Relaxed surfaces of CoTaW2B3 (Cmcm)

Miller indices refer to the conventional cell with roughly a = 3.2 Å, b = 8.5 Å, c = 10.8 Å. A slab's termination, or an adsorbate's site, needn't be the most stable one. Unless it was free, the lattice is the bulk crystal's, which may come from another functional.

A (130) slab (30 B, 10 Co, 10 Ta and 20 W atoms, net moment 2 μB), relaxed in r2SCAN:
70
Lattice="6.4137 0 0 0 10.7588 0 0 0 24.4077" pbc="T T F"
B 3.342 1.032 7.536
B 3.342 4.347 7.536
B 5.568 8.069 7.731
B 3.952 2.69 7.764
W 5.585 1.119 7.854
W 5.585 4.261 7.854
Co 1.578 0.012 7.969
Ta 1.614 2.69 7.996
Co 1.578 5.367 7.969
B 6.225 6.497 7.987
Ta 1.541 8.069 8.033
B 6.225 9.641 7.987
W 3.96 6.495 8.265
W 3.96 9.643 8.265
B 0.915 1.097 9.584
B 0.915 4.282 9.584
W 3.242 1.129 9.84
W 3.242 4.251 9.84
B 3.256 8.069 9.811
Co 5.677 5.405 10.034
Co 5.677 10.733 10.034
Ta 5.607 2.69 10.068
Ta 5.64 8.069 10.092
B 1.589 2.69 10.357
W 1.618 6.495 10.366
W 1.618 9.644 10.366
B 3.964 6.471 10.57
B 3.964 9.667 10.57
B 4.924 1.06 11.666
B 4.924 4.32 11.666
W 0.847 1.117 11.927
W 0.847 4.262 11.927
B 0.869 8.069 11.928
Co 3.24 0 12.204
Ta 3.229 2.69 12.214
Co 3.24 5.379 12.204
Ta 3.252 8.069 12.194
B 5.612 2.69 12.48
W 5.634 6.497 12.481
W 5.634 9.641 12.481
B 1.557 6.439 12.741
B 1.557 9.699 12.741
B 2.517 1.092 13.838
B 2.517 4.288 13.838
W 4.863 1.115 14.041
W 4.863 4.264 14.041
B 4.892 8.069 14.051
Ta 0.841 2.69 14.316
Ta 0.874 8.069 14.34
Co 0.804 0.026 14.374
Co 0.804 5.354 14.374
B 3.225 2.69 14.597
W 3.239 6.508 14.568
W 3.239 9.63 14.568
B 5.566 6.477 14.824
B 5.566 9.661 14.824
W 2.521 1.115 16.142
W 2.521 4.264 16.142
B 0.256 1.118 16.42
Ta 4.94 2.69 16.375
B 0.256 4.262 16.42
Co 4.903 5.391 16.439
Ta 4.867 8.069 16.412
Co 4.903 10.747 16.439
W 0.896 6.498 16.554
B 2.529 8.069 16.643
W 0.896 9.64 16.554
B 0.913 2.69 16.676
B 3.139 6.412 16.872
B 3.139 9.727 16.872

A (113) slab (30 B, 10 Co, 10 Ta and 20 W atoms, net moment 6.2 μB), relaxed in r2SCAN with the first 23 atoms held:
70
Lattice="4.5431 0 0 -1.1595 14.0191 0 0 0 26.144" pbc="T T F"
B 3.445 7.554 10.993
W 0.018 12.398 11.13
Ta 3.416 0.143 11.474
B 0.126 2.166 11.549
B 2.381 11.807 11.796
Co 1.128 10.178 12.048
B -0.126 8.548 12.301
B 3.29 4.17 12.547
Ta 0 6.193 12.623
W 2.238 7.957 12.967
W 1.177 0.795 13.149
B 3.354 12.801 13.104
Co 3.415 2.208 13.198
W 1.11 3.62 13.247
B 2.317 5.633 13.293
W 3.433 10.477 13.43
B 3.541 0.245 13.849
Ta 1.128 12.242 13.773
B 1.253 9.887 14.096
Co 0 8.257 14.348
B 3.29 6.627 14.6
B 2.162 2.249 14.847
Ta 3.415 4.272 14.922
Co 3.355 13.885 7.513
B 2.029 12.312 7.753
B 1.077 7.987 8.042
Ta 2.252 10.031 8.056
B 2.287 2.599 8.532
B 0.034 9.423 8.477
W -0.054 11.769 8.465
Co 1.102 6.045 8.563
W 3.416 4.623 8.738
W 3.349 7.435 8.716
B 1.223 3.99 8.823
W 2.318 0.286 8.876
Ta 0.002 2.047 9.16
B -1.019 13.735 9.51
Co 2.27 12.084 9.798
B 1.01 10.457 10.001
B -0.098 6.095 10.271
Ta 1.134 8.112 10.351
W 3.375 9.869 10.64
B 1.107 0.711 10.803
W 2.296 2.73 10.873
Co 0.028 4.123 10.883
W 2.231 5.513 10.929
W 1.118 6.042 15.288
B 2.235 10.887 15.41
Co 2.27 0.304 15.52
W 0.009 1.69 15.52
B 1.174 3.686 15.539
W 3.443 12.922 15.469
W 2.299 8.56 15.759
Ta -0.001 10.322 16.05
B 1.238 12.347 16.134
B 0.127 7.978 16.398
Co 3.41 6.351 16.557
Ta 2.331 2.43 17.232
W 0.12 4.175 17.495
B 1.117 0.462 17.59
W 2.332 10.996 17.685
W 2.295 13.842 17.659
B 0.056 1.849 17.834
Co 0.046 12.412 17.825
B 2.459 4.726 17.869
W 1.199 6.64 17.93
B 1.095 9.017 17.928
Ta 3.427 8.372 18.338
B 0.047 10.456 18.353
B 3.518 6.004 18.524

A (010) slab (18 B, 6 Co, 6 Ta and 12 W atoms, net moment 3.1 μB), relaxed in r2SCAN with the first 14 atoms held:
42
Lattice="3.2012 0 0 0 10.7588 0 0 0 26.6158" pbc="T T F"
W 1.601 1.115 11.714
W 1.601 4.264 11.714
B 1.601 8.069 11.702
B 0 2.69 12.401
W 0 6.495 12.388
W 0 9.643 12.388
B 0 1.089 13.441
B 0 4.29 13.441
Co 1.601 0 14.177
Ta 1.601 2.69 14.177
Co 1.601 5.379 14.177
Ta 1.601 8.069 14.178
B 0 6.468 14.914
B 0 9.67 14.914
W 0 1.084 7.576
W 0 4.295 7.576
B 0 8.069 7.638
B 1.601 2.69 8.039
W 1.601 6.528 8.105
W 1.601 9.61 8.105
B 1.601 1.115 9.161
B 1.601 4.265 9.161
Ta 0 2.69 9.925
Co 0 5.41 9.899
Co 0 10.728 9.899
Ta 0 8.069 9.968
B 1.601 6.462 10.64
B 1.601 9.676 10.64
W 0 1.117 15.974
W 0 4.263 15.974
B 0 8.069 15.992
B 1.601 2.69 16.638
W 1.601 6.483 16.628
W 1.601 9.655 16.628
B 1.601 1.122 17.675
B 1.601 4.257 17.675
Ta 0 2.69 18.337
Co 0 5.382 18.479
Ta 0 8.069 18.498
Co 0 10.756 18.479
B 1.601 6.469 18.929
B 1.601 9.669 18.929

A (001) slab (6 B, 2 Co, 2 Ta and 4 W atoms), relaxed in r2SCAN with the first 5 atoms held:
14
Lattice="3.2012 0 0 1.6006 4.2518 0 0 0 24.0845" pbc="T T F"
B 3.201 2.475 11.255
Ta 1.601 4.251 11.255
W 1.601 1.789 12.829
B 3.201 3.515 12.856
Co 0 0 13.945
B 1.601 0.844 7.563
W 3.201 2.386 7.582
Co 1.601 4.235 8.431
B 3.201 3.523 9.648
W 1.601 1.797 9.696
B 1.601 0.723 14.994
W 3.201 2.457 15.076
B 1.601 1.718 16.505
Ta 3.201 0.074 16.563

A (131) slab (30 B, 10 Co, 10 Ta and 20 W atoms, net moment 4.7 μB), relaxed in r2SCAN with the first 27 atoms held:
70
Lattice="6.4137 0 0 2.3967 10.9661 0 0 0 25.269" pbc="T T F"
Co 5.637 4.046 10.862
B 3.261 6.737 11.119
W 1.608 5.086 11.351
Ta 5.637 6.685 11.382
B 3.95 5.016 11.573
B 7.324 10.49 11.614
W 3.253 10.472 11.846
Co 5.637 9.323 11.903
W 8.021 8.175 11.96
B 4.927 2.665 12.234
B 3.95 8.156 12.192
Ta 3.241 0.996 12.424
W 0.856 2.594 12.455
B 5.616 0.944 12.687
Co 3.24 3.635 12.944
B 7.278 6.326 13.201
W 5.625 4.675 13.433
Ta 3.24 6.274 13.464
B 1.554 4.605 13.655
B 4.927 10.08 13.696
W 7.27 10.061 13.928
W 5.625 7.765 14.042
Co 3.24 8.913 13.985
B 2.531 2.254 14.316
B 7.967 7.746 14.274
Ta 0.844 0.585 14.506
W 4.873 2.184 14.537
B 3.369 0.358 7.472
Co 3.974 10.219 7.762
W 5.594 0.317 7.871
B 3.982 1.907 7.984
B 2.25 9.022 8.041
W 6.375 9.162 7.975
B 3.37 3.54 8.156
Ta 1.645 1.813 8.295
W 5.613 3.386 8.469
Co 1.617 4.442 8.769
B 5.684 7.179 9.025
B 6.272 5.516 9.157
W 3.989 5.454 9.315
Ta 1.588 7.083 9.269
B 3.296 10.915 9.567
W 3.985 8.536 9.765
W 5.638 10.862 9.807
Co 8.038 9.738 9.879
B 6.354 8.539 10.145
B 0.909 3.081 10.161
Ta 5.613 1.413 10.341
W 3.239 3.001 10.406
B 1.588 1.359 10.607
B 3.231 0.528 14.76
Co 0.826 3.224 15.049
B 4.884 5.935 15.246
W 3.27 4.25 15.429
Ta 7.253 5.891 15.633
B 5.569 4.199 15.718
W 4.912 9.678 15.968
W 3.238 7.302 16.074
Co 7.284 8.521 16.056
B 2.651 9.587 16.216
B 5.507 7.381 16.343
Ta 4.93 0.177 16.513
W 2.521 1.771 16.567
B 0.912 0.115 16.803
B 6.645 1.715 16.773
Co 4.879 2.807 17.086
B 2.519 5.419 17.273
W 0.872 3.82 17.407
Ta 4.843 5.405 17.527
B 3.122 3.79 17.667

A (041) slab (30 B, 10 Co, 10 Ta and 20 W atoms, net moment 0.1 μB), relaxed in r2SCAN with the first 25 atoms held:
70
Lattice="3.2012 0 0 1.6006 21.9337 0 0 0 25.1494" pbc="T T F"
B 3.201 1.75 10.687
W 1.601 18.228 10.693
Ta 1.601 3.463 11.099
B 3.201 7.313 11.09
W 3.201 12.82 11.074
B 1.601 14.497 11.443
Co 1.601 0.824 11.621
B 3.201 9.085 11.8
Ta 3.201 20.119 12.143
W 1.601 10.762 12.168
B 1.601 16.269 12.152
W 3.201 5.354 12.549
B 1.601 21.832 12.555
Co 3.201 17.481 12.664
W 1.601 7.673 12.778
B 1.601 13.129 12.773
W 3.201 2.265 13.16
Ta 3.201 14.842 13.185
B 1.601 18.692 13.176
B 1.601 3.943 13.528
Co 3.201 12.203 13.707
B 1.601 20.464 13.885
B 1.601 5.715 14.238
Ta 3.201 9.565 14.229
W 1.601 0.207 14.254
Co 1.601 21.931 7.528
B 1.601 8.26 7.828
W 3.201 9.747 8.11
Ta 1.601 19.315 8.06
B 3.201 15.48 8.215
B 3.201 20.995 8.385
W 1.601 4.559 8.485
Co 1.601 16.632 8.456
W 3.201 6.819 8.595
B 3.201 12.251 8.805
W 1.601 1.417 9.02
Ta 1.601 13.989 8.963
B 3.201 17.899 9.025
B 3.201 3.11 9.283
Co 1.601 11.36 9.438
B 3.201 19.643 9.726
B 3.201 4.847 10.052
Ta 1.601 8.749 10.097
W 1.601 21.324 10.095
B 3.201 10.457 10.479
W 3.201 15.913 10.475
Co 1.601 6.124 10.557
B 1.601 11.264 14.705
W 1.601 16.725 14.658
Co 3.201 6.903 14.769
B 1.601 2.569 14.853
W 3.201 19.038 14.857
Ta 3.201 4.276 15.232
W 1.601 13.624 15.243
B 1.601 8.176 15.277
B 3.201 15.313 15.574
Co 3.201 1.657 15.893
B 1.601 9.945 16.116
W 3.201 11.621 16.257
B 3.201 17.034 16.353
Ta 1.601 20.958 16.367
B 1.601 0.762 16.527
W 1.601 6.203 16.735
W 3.201 8.464 16.843
B 3.201 13.965 16.821
Co 1.601 18.292 16.874
B 3.201 19.449 17.104
W 1.601 3.274 17.218
Ta 1.601 15.57 17.249
B 3.201 4.762 17.502

A (170) slab (60 B, 20 Co, 20 Ta and 40 W atoms, net moment 11.1 μB), relaxed in r2SCAN:
140
Lattice="10.7588 0 0 0 11.9839 0 0 0 25.3638" pbc="T T F"
Co 0.067 9.015 7.6
Co 5.312 9.015 7.6
Ta 8.069 9.039 7.639
B 8.069 2.238 7.682
B 2.69 3.812 7.719
W 6.51 3.845 7.681
W 9.628 3.845 7.681
Ta 2.69 8.917 7.67
B 6.507 10.622 7.653
B 9.631 10.622 7.653
W 1.127 2.294 7.772
W 4.253 2.294 7.772
B 1.059 7.182 7.801
B 4.32 7.182 7.801
B 6.497 1.751 8.318
B 9.641 1.751 8.318
B 2.69 6.768 8.346
Co 0.017 11.973 8.606
Co 5.362 11.973 8.606
Ta 8.069 11.979 8.63
Ta 2.69 0.046 8.717
W 1.127 5.129 8.709
W 4.252 5.129 8.709
B 8.069 5.151 8.718
W 6.466 6.878 8.661
W 9.672 6.878 8.661
B 1.122 10.218 8.876
B 4.257 10.218 8.876
B 6.483 4.736 9.716
B 9.656 4.736 9.716
W 6.476 9.834 9.831
W 9.663 9.834 9.831
B 2.69 9.859 9.819
Co 5.384 2.944 9.87
Co 10.754 2.944 9.87
Ta 2.69 2.952 9.917
Ta 8.069 2.992 9.902
W 1.147 8.116 9.916
W 4.233 8.116 9.916
B 8.069 8.107 9.862
B 1.086 1.214 9.981
B 4.294 1.214 9.981
B 6.468 7.72 10.812
B 9.67 7.72 10.812
B 2.69 0.848 10.944
W 6.496 0.841 10.917
W 9.642 0.841 10.917
Co 0.003 5.954 10.947
Co 5.376 5.954 10.947
Ta 2.69 5.96 10.951
Ta 8.069 5.963 10.956
W 1.119 11.107 11.007
W 4.261 11.107 11.007
B 8.069 11.098 10.977
B 1.064 4.212 11.089
B 4.316 4.212 11.089
B 6.454 10.728 11.998
B 9.684 10.728 11.998
W 6.496 3.84 12.104
W 9.642 3.84 12.104
B 2.69 3.853 12.097
Co 0.002 8.955 12.121
Ta 2.69 8.977 12.14
Co 5.378 8.955 12.121
Ta 8.069 8.967 12.102
W 1.115 2.108 12.177
W 4.264 2.108 12.177
B 8.069 2.088 12.167
B 1.091 7.206 12.234
B 4.289 7.206 12.234
B 6.47 1.737 13.129
B 9.668 1.737 13.129
W 6.495 6.835 13.187
W 9.643 6.835 13.187
B 2.69 6.855 13.197
Co 5.381 11.971 13.243
Ta 8.069 11.95 13.224
Co 10.757 11.971 13.243
W 1.117 5.103 13.26
W 4.263 5.103 13.26
B 8.069 5.09 13.267
Ta 2.69 11.96 13.262
B 1.074 10.199 13.366
B 4.305 10.199 13.366
B 6.443 4.731 14.275
B 9.695 4.731 14.275
Ta 2.69 2.98 14.408
Co 5.383 2.989 14.417
Ta 8.069 2.983 14.413
Co 10.756 2.989 14.417
W 1.116 8.102 14.447
W 4.263 8.102 14.447
B 8.069 8.095 14.42
B 2.69 9.829 14.387
W 6.498 9.82 14.357
W 9.64 9.82 14.357
B 1.089 1.223 14.551
B 4.291 1.223 14.551
W 6.526 0.827 15.448
W 9.612 0.827 15.448
Ta 8.069 5.99 15.447
B 6.465 7.729 15.383
B 9.673 7.729 15.383
B 2.69 0.836 15.502
Co 0.005 5.999 15.493
Ta 2.69 5.951 15.462
Co 5.375 5.999 15.493
W 1.096 11.093 15.533
W 4.283 11.093 15.533
B 8.069 11.067 15.545
B 1.103 4.207 15.648
B 4.276 4.207 15.648
B 6.502 10.709 16.487
B 9.636 10.709 16.487
B 2.69 3.792 16.646
Ta 8.069 8.896 16.647
W 1.087 2.064 16.702
W 4.292 2.064 16.702
W 6.507 3.814 16.655
W 9.632 3.814 16.655
Ta 2.69 8.948 16.734
Co 5.397 8.954 16.758
Co 10.742 8.954 16.758
B 8.069 2.175 17.018
B 1.118 7.192 17.046
B 4.262 7.192 17.046
B 6.438 1.761 17.563
B 9.7 1.761 17.563
B 8.069 5.131 17.645
W 6.506 6.649 17.592
W 9.632 6.649 17.592
Ta 8.069 0.026 17.694
W 1.131 5.098 17.683
W 4.248 5.098 17.683
B 2.69 6.705 17.682
B 1.128 10.304 17.711
B 4.252 10.304 17.711
Ta 2.69 11.888 17.725
Co 5.447 11.912 17.764
Co 10.691 11.912 17.764

A (113) slab (60 B, 20 Co, 20 Ta and 40 W atoms, net moment 12.3 μB), relaxed in r2SCAN:
140
Lattice="4.5431 0 0 2.2241 28.0382 0 0 0 26.3962" pbc="T T F"
Co 6.735 27.9 7.507
B 5.411 26.321 7.757
B 2.16 12.431 7.889
B 1.094 7.999 8.05
B 4.44 21.983 8.038
Ta 2.254 10.071 8.068
Ta 5.621 24.038 8.052
B 2.286 2.604 8.526
B 4.586 9.43 8.475
W 4.48 11.797 8.477
B 3.217 13.708 8.535
B 3.401 23.427 8.469
W 3.318 25.779 8.459
Co 1.103 6.053 8.575
B 5.615 16.579 8.553
Co 4.461 20.034 8.56
W 3.414 4.633 8.736
W 3.352 7.459 8.718
W 2.216 18.602 8.728
W 2.17 21.434 8.708
B 1.222 3.995 8.813
B 4.554 17.967 8.797
W 2.311 0.283 8.867
W 5.554 14.259 8.899
Ta 4.542 2.049 9.146
Ta 3.34 16.001 9.148
B 2.354 27.75 9.502
Co 5.642 26.093 9.802
Co 2.269 12.082 9.86
B 1.008 10.465 10.009
B 4.382 24.463 9.995
B 4.45 6.112 10.267
B 3.264 20.094 10.259
Ta 4.5 22.116 10.344
Ta 1.14 8.128 10.358
W 2.203 23.875 10.631
W 3.382 9.885 10.651
B 1.1 0.711 10.793
W 2.293 2.734 10.869
Co 4.58 4.135 10.873
W 2.24 5.52 10.93
B 4.498 14.746 10.851
W 5.657 16.74 10.87
Co 3.398 18.12 10.867
W 5.602 19.518 10.923
B 3.446 7.56 10.993
B 2.266 21.554 10.981
W 4.562 12.398 11.117
W 3.392 26.407 11.115
Ta 3.406 0.153 11.46
B 4.656 2.176 11.519
Ta 2.26 14.163 11.463
B 3.489 16.165 11.509
B 2.418 11.821 11.84
B 5.77 25.817 11.808
Co 4.504 24.195 12.046
Co 1.136 10.202 12.064
B 4.421 8.564 12.312
B 3.239 22.567 12.295
B 3.313 4.165 12.532
B 2.14 18.177 12.536
Ta 4.547 6.199 12.621
Ta 3.373 20.2 12.612
W 2.243 7.962 12.973
W 5.605 21.969 12.957
W 1.169 0.796 13.135
B 3.358 12.808 13.117
W 4.571 14.816 13.143
B 2.181 26.817 13.1
Co 3.415 2.208 13.198
Co 2.256 16.227 13.198
W 1.119 3.619 13.261
B 2.33 5.637 13.296
W 4.484 17.637 13.253
B 5.697 19.646 13.279
W 3.45 10.484 13.439
W 2.268 24.491 13.423
Ta 1.139 12.254 13.784
Ta 4.507 26.255 13.775
B 3.518 0.251 13.864
B 2.371 14.276 13.86
B 1.272 9.887 14.101
B 4.634 23.889 14.084
Co 4.551 8.259 14.35
Co 3.375 22.251 14.333
B 3.285 6.636 14.588
B 2.093 20.633 14.556
B 2.174 2.239 14.877
Ta 3.425 4.262 14.937
B 5.565 16.288 14.887
Ta 2.252 18.29 14.933
W 1.119 6.046 15.281
W 4.493 20.055 15.279
B 2.246 10.899 15.415
B 5.609 24.893 15.403
Co 2.251 0.281 15.523
W 4.537 1.681 15.527
W 3.452 12.935 15.473
Co 5.657 14.334 15.529
W 3.397 15.713 15.526
B 4.557 17.707 15.545
W 2.272 26.933 15.466
B 1.187 3.704 15.603
W 5.672 22.568 15.745
W 2.309 8.579 15.765
Ta 3.371 24.326 16.038
Ta 4.555 10.337 16.052
B 1.247 12.36 16.137
B 4.605 26.342 16.129
B 4.673 7.99 16.401
B 3.504 21.989 16.387
Co 2.243 20.372 16.537
Co 3.412 6.36 16.594
B 2.157 4.703 16.895
Ta 2.288 2.367 17.25
Ta 5.715 16.452 17.248
W 4.519 4.133 17.529
W 3.5 18.195 17.497
B 1.065 0.42 17.583
B 4.5 14.487 17.599
W 2.342 11.019 17.688
W 2.296 13.852 17.668
W 5.702 24.995 17.678
W 5.64 27.821 17.66
Co 4.594 12.419 17.836
B 3.44 15.875 17.843
Co 3.408 26.4 17.821
B 4.544 1.811 17.87
W 1.193 6.674 17.937
B 1.11 9.026 17.927
B 5.837 18.745 17.861
W 4.574 20.656 17.919
B 4.468 23.023 17.921
Ta 3.434 8.415 18.344
Ta 2.258 22.383 18.328
B 3.417 24.454 18.346
B 4.615 10.47 18.358
B 2.351 20.022 18.507
B 3.644 6.132 18.639
Co 2.319 4.553 18.889

A (131) slab (60 B, 20 Co, 20 Ta and 40 W atoms, net moment 9.6 μB), relaxed in r2SCAN:
140
Lattice="11.225 0 0 -2.7389 12.5316 0 0 0 25.3103" pbc="T T F"
Co 5.177 1.238 7.584
B 7.279 4.084 7.788
B 5.84 10.313 7.804
Ta 7.78 1.734 8.094
B 5.923 3.102 8.063
W 5.404 5.324 8.088
Ta 6.401 7.999 8.069
W 3.972 11.61 8.107
B 8.9 3.779 8.243
B 4.515 9.332 8.239
B 7.485 10.044 8.233
B 0.486 0.763 8.291
B -0.858 7.046 8.267
Co 10.321 2.272 8.509
Co 8.936 8.543 8.501
W -0.336 4.856 8.597
W 8.346 5.961 8.598
W -1.737 11.1 8.599
W 6.951 12.229 8.599
B 0.816 6.766 8.797
B 3.584 1.379 8.855
B 2.267 7.688 8.878
B 2.11 0.462 8.981
Ta 1.636 2.804 9.037
Ta 0.278 9.072 9.04
W 2.713 5.502 9.13
W 1.343 11.752 9.132
Co 4.227 3.269 9.252
Co 2.848 9.579 9.331
B 7.746 0.023 9.835
B 6.381 6.29 9.813
W 4.373 7.556 9.91
W 5.76 1.279 10.032
Ta 6.829 3.939 10.11
Ta 5.467 10.224 10.143
B 4.835 5.196 10.236
B -0.317 3.096 10.294
B -1.692 9.357 10.292
B 3.47 11.477 10.272
Co 9.403 4.461 10.535
Co 8.031 10.727 10.534
W 0.171 0.824 10.566
W -1.205 7.083 10.551
W 7.416 8.186 10.643
W 8.793 1.924 10.657
B 7.912 5.893 10.846
B 2.77 3.773 10.855
B 1.384 10.042 10.875
B 6.555 12.174 10.864
W 3.166 1.481 11.133
Ta 0.768 5.085 11.073
W 1.798 7.758 11.145
Ta -0.611 11.352 11.09
B 1.224 2.75 11.364
B -0.153 9.008 11.357
Co 3.35 5.621 11.585
Co 1.968 11.888 11.6
B 6.82 2.254 11.883
B 5.436 8.513 11.86
W 4.842 3.519 12.075
Ta 5.901 6.188 12.123
W 3.475 9.792 12.088
Ta 4.541 12.458 12.148
B 5.261 1.207 12.337
B 9.975 5.359 12.324
B 3.902 7.486 12.293
B 8.601 11.626 12.331
W 10.473 3.08 12.593
Co 8.483 6.76 12.643
W 9.101 9.349 12.588
Co 9.859 0.497 12.667
W 7.868 4.177 12.717
W 6.502 10.439 12.722
B 8.367 1.898 12.986
B 1.856 6.049 12.973
B 7.002 8.162 12.98
B 0.475 12.303 13.017
Ta 1.215 1.068 13.187
W 2.275 3.738 13.235
Ta -0.163 7.33 13.162
W 0.903 9.997 13.222
B 0.297 5.003 13.427
B -1.058 11.276 13.451
Co 3.767 1.636 13.726
Co 2.41 7.901 13.711
B 5.893 4.507 13.946
B 4.53 10.78 13.954
Ta 6.349 2.171 14.237
W 3.95 5.776 14.177
Ta 4.989 8.436 14.221
W 2.579 12.03 14.165
B 9.047 7.614 14.447
B 2.994 9.747 14.435
B 10.43 1.364 14.464
B 4.347 3.484 14.455
W 9.549 5.333 14.654
W 6.946 6.433 14.744
W 8.187 11.602 14.667
W 8.321 0.174 14.76
Co 8.939 2.796 14.775
Co 7.572 9.061 14.776
B 7.434 4.161 15.016
B 0.908 8.312 15.038
B 6.07 10.432 15.019
B 2.281 2.061 15.074
Ta 0.287 3.318 15.2
Ta -1.089 9.564 15.168
W 1.356 5.978 15.279
W 0.004 12.232 15.4
B 0.736 0.967 15.497
B -0.629 7.234 15.476
Co 1.529 10.209 15.979
Co 2.889 3.988 16.059
W 4.404 1.755 16.181
W 3.035 8.037 16.178
Ta 5.48 4.453 16.273
B 5.006 6.795 16.329
Ta 4.1 10.717 16.27
B 2.11 12.101 16.432
B 6.301 0.491 16.514
B 3.533 5.878 16.455
W 9.996 1.296 16.713
W 7.453 2.401 16.713
W 8.652 7.56 16.711
W 6.114 8.688 16.711
Co 8.021 4.985 16.801
Co 6.667 11.246 16.809
B 7.974 0.21 17.043
B 6.631 6.494 17.02
B 9.441 3.477 17.067
B 8.117 9.745 17.077
B -0.137 10.457 17.071
W 1.712 1.933 17.222
B 1.194 4.155 17.247
Ta -0.663 5.523 17.217
W 0.406 8.178 17.203
Ta -2.023 11.789 17.241
B -0.163 3.173 17.523
B -1.463 9.475 17.506
Co 1.94 6.019 17.727

A (041) slab (60 B, 20 Co, 20 Ta and 40 W atoms, net moment 0.5 μB), relaxed in r2SCAN:
140
Lattice="6.4025 0 0 1.6006 21.9337 0 0 0 25.3279" pbc="T T F"
Co 6.402 0.025 7.591
B 1.602 8.242 7.818
B 4.8 8.244 7.823
W 3.199 9.73 8.097
W 6.404 9.731 8.098
Ta 1.601 19.369 8.091
Ta 4.802 19.376 8.089
B 3.202 15.516 8.194
B 6.402 15.516 8.194
Co 1.601 16.665 8.442
Co 4.802 16.688 8.434
W 1.6 4.536 8.496
W 4.803 4.536 8.495
B 3.191 21.018 8.489
B 6.413 21.018 8.49
W 3.201 6.802 8.588
W 6.403 6.81 8.589
B 3.202 12.262 8.768
B 6.402 12.262 8.767
Ta 1.601 14.004 8.918
Ta 4.802 14.009 8.917
B 3.205 17.936 9.019
B 6.399 17.936 9.018
W 1.589 1.41 9.065
W 4.814 1.409 9.065
B 3.201 3.067 9.242
B 6.402 3.109 9.31
Co 1.6 11.364 9.4
Co 4.802 11.364 9.399
B 3.192 19.661 9.769
B 6.412 19.661 9.769
B 3.201 4.836 10.054
B 6.403 4.849 10.06
Ta 1.6 8.737 10.087
Ta 4.803 8.738 10.091
W 4.802 21.341 10.092
W 1.601 21.318 10.178
B 3.202 10.455 10.441
B 6.402 10.454 10.443
W 3.203 15.935 10.447
W 6.401 15.935 10.448
B 6.403 1.764 10.638
Co 1.603 6.12 10.556
Co 4.799 6.12 10.555
B 3.201 1.739 10.698
W 1.601 18.235 10.699
W 4.802 18.256 10.687
W 3.202 12.833 11.038
W 6.401 12.833 11.038
Ta 1.597 3.463 11.117
Ta 4.805 3.463 11.117
B 3.202 7.295 11.091
B 6.402 7.293 11.091
B 1.601 14.497 11.361
B 4.802 14.494 11.363
Co 1.591 0.837 11.669
Co 4.812 0.837 11.668
B 3.202 9.084 11.805
B 6.402 9.085 11.805
W 1.601 10.759 12.109
W 4.801 10.76 12.118
B 1.601 16.278 12.133
B 4.802 16.287 12.136
Ta 3.204 20.122 12.197
Ta 6.4 20.122 12.197
W 6.403 5.349 12.533
W 3.201 5.351 12.531
B 1.6 21.838 12.607
B 4.802 21.857 12.589
B 1.601 13.123 12.721
B 4.802 13.104 12.739
Co 3.202 17.481 12.664
Co 6.401 17.481 12.664
W 1.6 7.678 12.794
W 4.802 7.677 12.797
Ta 3.204 14.839 13.131
Ta 6.4 14.839 13.131
W 3.202 2.267 13.21
W 6.402 2.269 13.219
B 1.601 18.683 13.195
B 4.802 18.674 13.192
B 1.601 3.943 13.522
B 4.801 3.944 13.523
Co 3.191 12.19 13.66
Co 6.412 12.19 13.659
B 1.601 20.464 13.967
B 4.802 20.467 13.965
B 1.601 5.734 14.237
B 4.801 5.732 14.237
Ta 3.198 9.564 14.211
Ta 6.406 9.564 14.211
W 1.602 0.194 14.29
W 4.801 0.194 14.29
B 4.802 11.288 14.63
W 1.601 16.726 14.628
W 4.802 16.705 14.641
B 1.6 11.263 14.689
Co 3.204 6.908 14.773
Co 6.4 6.907 14.772
B 1.601 2.573 14.885
B 4.801 2.573 14.887
W 3.203 19.026 14.88
W 6.401 19.026 14.88
W 1.6 13.643 15.149
Ta 3.201 4.289 15.237
Ta 6.403 4.291 15.241
W 4.802 13.62 15.236
B 1.601 8.179 15.268
B 4.802 8.191 15.274
B 3.191 15.3 15.559
B 6.412 15.3 15.559
Co 3.201 1.664 15.929
Co 6.403 1.663 15.928
B 1.601 9.918 16.017
B 4.802 9.96 16.086
W 3.19 11.618 16.263
W 6.414 11.618 16.263
B 3.205 17.025 16.31
B 6.399 17.025 16.309
Ta 1.601 20.957 16.41
Ta 4.802 20.952 16.411
B 1.601 0.765 16.56
B 4.801 0.766 16.56
W 1.6 6.217 16.738
W 4.803 6.225 16.74
W 3.201 8.491 16.833
W 6.403 8.491 16.831
B 3.19 13.943 16.838
B 6.413 13.943 16.839
Co 1.6 18.296 16.885
Co 4.802 18.273 16.894
B 3.202 19.445 17.134
B 6.401 19.445 17.134
W 1.599 3.297 17.23
W 4.804 3.297 17.231
Ta 1.6 15.592 17.237
Ta 4.802 15.585 17.239
B 3.203 4.783 17.505
B 6.401 4.786 17.51
Co 1.601 13.002 17.736
